Relaxed point defects in SeLi4P2Cd2 (P-3m1)

Each is one defect in a periodic cell, named by the atoms that it adds and removes. Nearby atoms may have rearranged, and its site needn't be the most stable one. Unless it was free, the lattice is the bulk crystal's, which may come from another functional.

One Se vacancy (Cd14Li28P14Se6), relaxed in r2SCAN:
62
Lattice="-2.1502 -11.1727 0 -8.6007 7.4484 0 12.9011 -7.4484 -10.546" pbc="T T T"
Li 4.328 -12.43 -9.696
Li 8.6 -12.414 -9.686
Li 2.151 -8.659 -9.698
Li 6.455 -8.688 -9.68
Li 10.721 -8.705 -9.694
Li 4.301 -4.969 -9.683
Li 8.597 -4.965 -9.68
Li 2.151 -11.172 -8.052
Li 6.453 -11.17 -7.985
Li -0.003 -7.45 -7.985
Li 4.305 -7.446 -7.985
Li 8.598 -7.445 -7.984
Li 2.15 -3.727 -7.985
Li 6.448 -3.727 -7.984
P 4.295 -12.412 -7.126
P 2.152 -8.696 -7.126
P 6.453 -8.69 -7.094
P 0 -4.967 -7.101
P 4.299 -4.965 -7.101
P 8.602 -4.968 -7.094
P 2.153 -1.237 -7.12
Cd 0.01 -9.935 -6.263
Cd 4.294 -9.935 -6.268
Cd -2.155 -6.206 -6.261
Cd 2.15 -6.214 -6.263
Cd 6.449 -6.206 -6.251
Cd 0.006 -2.482 -6.256
Cd 4.298 -2.473 -6.268
Cd -2.147 -8.699 -4.278
Cd 2.144 -8.69 -4.29
Cd -4.299 -4.966 -4.295
Cd 0 -4.958 -4.283
Cd 4.305 -4.966 -4.285
Cd -2.144 -1.238 -4.278
Cd 2.14 -1.237 -4.283
P -6.451 -6.204 -3.452
P -4.303 -2.483 -3.452
P -0.003 -9.936 -3.426
P -2.149 -6.208 -3.445
P 2.15 -6.206 -3.445
P -0.001 -2.476 -3.42
P -2.145 1.239 -3.42
Li -4.297 -7.445 -2.562
Li 0 -7.445 -2.561
Li -6.448 -3.728 -2.562
Li -2.155 -3.727 -2.561
Li 2.153 -3.723 -2.561
Li -4.303 -0.002 -2.561
Li -0.001 0 -2.494
Li -6.447 -6.208 -0.866
Li -2.15 -6.204 -0.863
Li -8.571 -2.467 -0.852
Li -4.305 -2.485 -0.866
Li -6.45 1.241 -0.86
Li -0.001 -2.513 -0.848
Li -2.178 1.257 -0.85
Se -4.302 -7.449 0
Se -6.451 -3.723 0
Se -2.15 -3.723 0
Se -8.601 -0.001 0
Se -4.3 -0.001 0
Se -6.449 3.725 0
